Relaxed structures: Hf4Ta4TeSe3

In Hf4Ta4TeSe3, every Hf atom was replaced by Ti, Zr or Sn. Each began in the structure of Hf4Ta4TeSe3, and the atoms and the lattice relaxed within its symmetry.

Hf4Ta4TeSe3 (I4mm), relaxed in BEEF-vdW (VASP):
{"group": "I4mm", "cell": {"a": 4.993, "c": 21.125}, "sites": [["Hf", "2a", 0, 0, 0.3676], ["Hf", "2a", 0, 0, 0.867], ["Hf", "4b", 0, 0.5, 0.1361], ["Se", "2a", 0, 0, 0.5839], ["Se", "4b", 0, 0.5, 0.4211], ["Ta", "2a", 0, 0, 0.2152], ["Ta", "2a", 0, 0, 0.7177], ["Ta", "4b", 0, 0.5, 0.2852], ["Te", "2a", 0, 0, 0.0637]]}

Hf4Ta4TeSe3 (I4mm), relaxed in LDA (VASP):
{"group": "I4mm", "cell": {"a": 4.905, "c": 19.492}, "sites": [["Hf", "2a", 0, 0, 0.377], ["Hf", "2a", 0, 0, 0.8771], ["Hf", "4b", 0, 0.5, 0.1282], ["Se", "2a", 0, 0, 0.5731], ["Se", "4b", 0, 0.5, 0.4297], ["Ta", "2a", 0, 0, 0.2136], ["Ta", "2a", 0, 0, 0.7163], ["Ta", "4b", 0, 0.5, 0.2866], ["Te", "2a", 0, 0, 0.0537]]}

Hf4Ta4TeSe3 (I4mm), relaxed in r2SCAN+rVV10+SOC (our DFT code):
{"group": "I4mm", "cell": {"a": 4.965, "c": 20.265}, "sites": [["Hf", "2a", 0, 0, 0.3724], ["Hf", "2a", 0, 0, 0.8722], ["Hf", "4b", 0, 0.5, 0.1319], ["Se", "2a", 0, 0, 0.5789], ["Se", "4b", 0, 0.5, 0.4251], ["Ta", "2a", 0, 0, 0.2142], ["Ta", "2a", 0, 0, 0.7168], ["Ta", "4b", 0, 0.5, 0.286], ["Te", "2a", 0, 0, 0.0594]]}

Ti4Ta4TeSe3 (I4mm), relaxed in rVV10 (our DFT code) (doubtful: two programs disagree under rVV10):
{"group": "I4mm", "cell": {"a": 4.816, "c": 20.677}, "sites": [["Se", "2a", 0, 0, 0.5812], ["Se", "4b", 0, 0.5, 0.4229], ["Ta", "2a", 0, 0, 0.2121], ["Ta", "2a", 0, 0, 0.7143], ["Ta", "4b", 0, 0.5, 0.2881], ["Te", "2a", 0, 0, 0.0631], ["Ti", "2a", 0, 0, 0.3707], ["Ti", "2a", 0, 0, 0.8697], ["Ti", "4b", 0, 0.5, 0.1335]]}

Ti4Ta4TeSe3 (I4mm), relaxed in BEEF-vdW (VASP):
{"group": "I4mm", "cell": {"a": 4.798, "c": 21.064}, "sites": [["Se", "2a", 0, 0, 0.5858], ["Se", "4b", 0, 0.5, 0.4187], ["Ta", "2a", 0, 0, 0.2129], ["Ta", "2a", 0, 0, 0.7152], ["Ta", "4b", 0, 0.5, 0.2872], ["Te", "2a", 0, 0, 0.0671], ["Ti", "2a", 0, 0, 0.368], ["Ti", "2a", 0, 0, 0.867], ["Ti", "4b", 0, 0.5, 0.136]]}

Ti4Ta4TeSe3 (I4mm), relaxed in r2SCAN+rVV10+SOC (our DFT code):
{"group": "I4mm", "cell": {"a": 4.771, "c": 20.364}, "sites": [["Se", "2a", 0, 0, 0.5819], ["Se", "4b", 0, 0.5, 0.4221], ["Ta", "2a", 0, 0, 0.2121], ["Ta", "2a", 0, 0, 0.7144], ["Ta", "4b", 0, 0.5, 0.288], ["Te", "2a", 0, 0, 0.0636], ["Ti", "2a", 0, 0, 0.3717], ["Ti", "2a", 0, 0, 0.8709], ["Ti", "4b", 0, 0.5, 0.1326]]}

Ti4Ta4TeSe3 (I4mm), relaxed in HSE06+D3(BJ) (our DFT code):
{"group": "I4mm", "cell": {"a": 4.7, "c": 19.03}, "sites": [["Se", "2a", 0, 0, 0.5698], ["Se", "4b", 0, 0.5, 0.4313], ["Ta", "2a", 0, 0, 0.2097], ["Ta", "2a", 0, 0, 0.7112], ["Ta", "4b", 0, 0.5, 0.2904], ["Te", "2a", 0, 0, 0.0552], ["Ti", "2a", 0, 0, 0.3805], ["Ti", "2a", 0, 0, 0.8797], ["Ti", "4b", 0, 0.5, 0.1253]]}

Zr4Ta4TeSe3 (I4mm), relaxed in rVV10 (our DFT code):
{"group": "I4mm", "cell": {"a": 5.064, "c": 20.391}, "sites": [["Se", "2a", 0, 0, 0.5768], ["Se", "4b", 0, 0.5, 0.4268], ["Ta", "2a", 0, 0, 0.2147], ["Ta", "2a", 0, 0, 0.7173], ["Ta", "4b", 0, 0.5, 0.2858], ["Te", "2a", 0, 0, 0.0564], ["Zr", "2a", 0, 0, 0.3753], ["Zr", "2a", 0, 0, 0.8753], ["Zr", "4b", 0, 0.5, 0.1295]]}

Zr4Ta4TeSe3 (I4mm), relaxed in BEEF-vdW (VASP):
{"group": "I4mm", "cell": {"a": 5.041, "c": 20.679}, "sites": [["Se", "2a", 0, 0, 0.5808], ["Se", "4b", 0, 0.5, 0.4237], ["Ta", "2a", 0, 0, 0.2151], ["Ta", "2a", 0, 0, 0.7179], ["Ta", "4b", 0, 0.5, 0.2853], ["Te", "2a", 0, 0, 0.0596], ["Zr", "2a", 0, 0, 0.3728], ["Zr", "2a", 0, 0, 0.8727], ["Zr", "4b", 0, 0.5, 0.1316]]}

Zr4Ta4TeSe3 (I4mm), relaxed in r2SCAN+rVV10+SOC (our DFT code):
{"group": "I4mm", "cell": {"a": 5.022, "c": 19.99}, "sites": [["Se", "2a", 0, 0, 0.577], ["Se", "4b", 0, 0.5, 0.4263], ["Ta", "2a", 0, 0, 0.2143], ["Ta", "2a", 0, 0, 0.7173], ["Ta", "4b", 0, 0.5, 0.2859], ["Te", "2a", 0, 0, 0.0564], ["Zr", "2a", 0, 0, 0.3769], ["Zr", "2a", 0, 0, 0.8771], ["Zr", "4b", 0, 0.5, 0.1283]]}

Zr4Ta4TeSe3 (I4mm), relaxed in HSE06+D3(BJ) (our DFT code):
{"group": "I4mm", "cell": {"a": 4.957, "c": 18.949}, "sites": [["Se", "2a", 0, 0, 0.5667], ["Se", "4b", 0, 0.5, 0.4328], ["Ta", "2a", 0, 0, 0.2131], ["Ta", "2a", 0, 0, 0.7152], ["Ta", "4b", 0, 0.5, 0.2872], ["Te", "2a", 0, 0, 0.0515], ["Zr", "2a", 0, 0, 0.3844], ["Zr", "2a", 0, 0, 0.8828], ["Zr", "4b", 0, 0.5, 0.1231]]}

Sn4Ta4TeSe3 (I4mm), relaxed in rVV10 (our DFT code):
{"group": "I4mm", "cell": {"a": 5.467, "c": 19.582}, "sites": [["Se", "2a", 0, 0, 0.5836], ["Se", "4b", 0, 0.5, 0.4186], ["Sn", "2a", 0, 0, 0.3725], ["Sn", "2a", 0, 0, 0.8701], ["Sn", "4b", 0, 0.5, 0.1325], ["Ta", "2a", 0, 0, 0.2239], ["Ta", "2a", 0, 0, 0.7231], ["Ta", "4b", 0, 0.5, 0.2789], ["Te", "2a", 0, 0, 0.0667]]}

Sn4Ta4TeSe3 (I4mm), relaxed in BEEF-vdW (VASP):
{"group": "I4mm", "cell": {"a": 5.438, "c": 20.073}, "sites": [["Se", "2a", 0, 0, 0.5887], ["Se", "4b", 0, 0.5, 0.414], ["Sn", "2a", 0, 0, 0.3681], ["Sn", "2a", 0, 0, 0.867], ["Sn", "4b", 0, 0.5, 0.136], ["Ta", "2a", 0, 0, 0.2242], ["Ta", "2a", 0, 0, 0.7241], ["Ta", "4b", 0, 0.5, 0.2781], ["Te", "2a", 0, 0, 0.0717]]}

Sn4Ta4TeSe3 (I4mm), relaxed in LDA (VASP):
{"group": "I4mm", "cell": {"a": 5.279, "c": 19.113}, "sites": [["Se", "2a", 0, 0, 0.5826], ["Se", "4b", 0, 0.5, 0.4214], ["Sn", "2a", 0, 0, 0.3709], ["Sn", "2a", 0, 0, 0.8696], ["Sn", "4b", 0, 0.5, 0.1326], ["Ta", "2a", 0, 0, 0.2229], ["Ta", "2a", 0, 0, 0.7231], ["Ta", "4b", 0, 0.5, 0.2793], ["Te", "2a", 0, 0, 0.0644]]}

Sn4Ta4TeSe3 (I4mm), relaxed in r2SCAN+rVV10+SOC (our DFT code):
{"group": "I4mm", "cell": {"a": 5.353, "c": 19.413}, "sites": [["Se", "2a", 0, 0, 0.5848], ["Se", "4b", 0, 0.5, 0.4185], ["Sn", "2a", 0, 0, 0.3702], ["Sn", "2a", 0, 0, 0.8685], ["Sn", "4b", 0, 0.5, 0.1335], ["Ta", "2a", 0, 0, 0.2238], ["Ta", "2a", 0, 0, 0.7234], ["Ta", "4b", 0, 0.5, 0.2786], ["Te", "2a", 0, 0, 0.0681]]}

Sn4Ta4TeSe3 (I4mm), relaxed in HSE06+D3(BJ) (our DFT code):
{"group": "I4mm", "cell": {"a": 5.239, "c": 18.74}, "sites": [["Se", "2a", 0, 0, 0.5779], ["Se", "4b", 0, 0.5, 0.4255], ["Sn", "2a", 0, 0, 0.3733], ["Sn", "2a", 0, 0, 0.8709], ["Sn", "4b", 0, 0.5, 0.1302], ["Ta", "2a", 0, 0, 0.2222], ["Ta", "2a", 0, 0, 0.7217], ["Ta", "4b", 0, 0.5, 0.2802], ["Te", "2a", 0, 0, 0.0621]]}

Ti4Ta4TeSe3 (I4mm), held on the lattice of Hf4Ta4TeSe3, relaxed in r2SCAN+D3(BJ) (our DFT code):
{"group": "I4mm", "cell": {"a": 4.962, "c": 20.133}, "sites": [["Se", "2a", 0, 0, 0.5844], ["Se", "4b", 0, 0.5, 0.4193], ["Ta", "2a", 0, 0, 0.2137], ["Ta", "2a", 0, 0, 0.7167], ["Ta", "4b", 0, 0.5, 0.2859], ["Te", "2a", 0, 0, 0.0666], ["Ti", "2a", 0, 0, 0.3705], ["Ti", "2a", 0, 0, 0.8697], ["Ti", "4b", 0, 0.5, 0.1341]]}

Ti4Ta4TeSe3 (I4mm), held on the lattice of Hf4Ta4TeSe3, relaxed in rVV10 (our DFT code):
{"group": "I4mm", "cell": {"a": 5.018, "c": 20.657}, "sites": [["Se", "2a", 0, 0, 0.5857], ["Se", "4b", 0, 0.5, 0.4184], ["Ta", "2a", 0, 0, 0.214], ["Ta", "2a", 0, 0, 0.717], ["Ta", "4b", 0, 0.5, 0.2856], ["Te", "2a", 0, 0, 0.0678], ["Ti", "2a", 0, 0, 0.3679], ["Ti", "2a", 0, 0, 0.8668], ["Ti", "4b", 0, 0.5, 0.1364]]}

Ti4Ta4TeSe3 (I4mm), held on the lattice of Hf4Ta4TeSe3, relaxed in BEEF-vdW (VASP):
{"group": "I4mm", "cell": {"a": 4.993, "c": 21.122}, "sites": [["Se", "2a", 0, 0, 0.5907], ["Se", "4b", 0, 0.5, 0.4136], ["Ta", "2a", 0, 0, 0.2149], ["Ta", "2a", 0, 0, 0.7179], ["Ta", "4b", 0, 0.5, 0.2847], ["Te", "2a", 0, 0, 0.0728], ["Ti", "2a", 0, 0, 0.3646], ["Ti", "2a", 0, 0, 0.8635], ["Ti", "4b", 0, 0.5, 0.1395]]}

Ti4Ta4TeSe3 (I4mm), held on the lattice of Hf4Ta4TeSe3, relaxed in r2SCAN+rVV10+SOC (our DFT code):
{"group": "I4mm", "cell": {"a": 4.965, "c": 20.263}, "sites": [["Se", "2a", 0, 0, 0.5854], ["Se", "4b", 0, 0.5, 0.4184], ["Ta", "2a", 0, 0, 0.2138], ["Ta", "2a", 0, 0, 0.7168], ["Ta", "4b", 0, 0.5, 0.2857], ["Te", "2a", 0, 0, 0.0675], ["Ti", "2a", 0, 0, 0.3695], ["Ti", "2a", 0, 0, 0.8686], ["Ti", "4b", 0, 0.5, 0.1351]]}

Ti4Ta4TeSe3 (I4mm), held on the lattice of Hf4Ta4TeSe3, relaxed in HSE06+D3(BJ) (our DFT code):
{"group": "I4mm", "cell": {"a": 4.927, "c": 19.05}, "sites": [["Se", "2a", 0, 0, 0.5745], ["Se", "4b", 0, 0.5, 0.4266], ["Ta", "2a", 0, 0, 0.2116], ["Ta", "2a", 0, 0, 0.7141], ["Ta", "4b", 0, 0.5, 0.2876], ["Te", "2a", 0, 0, 0.0589], ["Ti", "2a", 0, 0, 0.378], ["Ti", "2a", 0, 0, 0.877], ["Ti", "4b", 0, 0.5, 0.1288]]}
